Relaxed crystal structures

NiTi3S6 (R-3), relaxed in PBE:
{"group": "R-3", "cell": {"a": 5.873, "c": 17.052}, "sites": [["Ni", "3a", 0, 0, 0], ["Ti", "3b", 0, 0, 0.5], ["Ti", "6c", 0, 0, 0.1705], ["S", "18f", 0.0027, 0.3309, 0.0815]]}

V2N (P-31m), relaxed in PBE:
{"group": "P-31m", "cell": {"a": 4.899, "c": 4.539}, "sites": [["V", "6k", 0.3357, 0, 0.2471], ["N", "1a", 0, 0, 0], ["N", "2d", "1/3", "2/3", 0.5]]}

V3N2 (R-3), relaxed in PBE:
{"group": "R-3", "cell": {"a": 4.96, "c": 14.041}, "sites": [["N", "3a", 0, 0, 0], ["N", "3b", 0, 0, 0.5], ["N", "6c", 0, 0, 0.1804], ["V", "18f", 0.0041, 0.3238, 0.0846]]}

CoAl(BO3)2 (R-3), relaxed in PBE:
{"group": "R-3", "cell": {"a": 4.501, "c": 13.887}, "sites": [["Al", "3a", 0, 0, 0], ["Co", "3b", 0, 0, 0.5], ["B", "6c", 0, 0, 0.2479], ["O", "18f", 0.3087, 0.0026, 0.2499]]}

Sr2AlTaO6 (R-3), relaxed in PBE:
{"group": "R-3", "cell": {"a": 5.553, "c": 13.599}, "sites": [["Al", "3a", 0, 0, 0], ["Ta", "3b", 0, 0, 0.5], ["Sr", "6c", 0, 0, 0.25], ["O", "18f", 0.4928, 0.0054, 0.2513]]}

K2TaWO6 (Fm-3m), relaxed in PBE:
{"group": "Fm-3m", "cell": {"a": 7.981}, "sites": [["K", "8c", 0.25, 0.25, 0.25], ["Ta", "4a", 0, 0, 0], ["W", "4b", 0.5, 0.5, 0.5], ["O", "24e", 0.2533, 0, 0]]}

RbTaO3 (Pm-3m), relaxed in PBE:
{"group": "Pm-3m", "cell": {"a": 4.066}, "sites": [["Rb", "1a", 0, 0, 0], ["Ta", "1b", 0.5, 0.5, 0.5], ["O", "3c", 0, 0.5, 0.5]]}
